Relaxed crystal structures

La4Sn3 (I-43d), relaxed in HSE06:
{"group": "I-43d", "cell": {"a": 9.832}, "sites": [["La", "16c", 0.0683, 0.0683, 0.0683], ["Sn", "12a", 0.375, 0, 0.25]]}

Sc4Ge3 (I-43d), relaxed in HSE06:
{"group": "I-43d", "cell": {"a": 8.258}, "sites": [["Sc", "16c", 0.0682, 0.0682, 0.0682], ["Ge", "12a", 0.375, 0, 0.25]]}

Er4Si3 (I-43d), relaxed in HSE06:
{"group": "I-43d", "cell": {"a": 8.669}, "sites": [["Er", "16c", 0.0663, 0.0663, 0.0663], ["Si", "12a", 0.375, 0, 0.25]]}

La4Si3 (I-43d), relaxed in HSE06:
{"group": "I-43d", "cell": {"a": 9.334}, "sites": [["La", "16c", 0.0653, 0.0653, 0.0653], ["Si", "12a", 0.375, 0, 0.25]]}
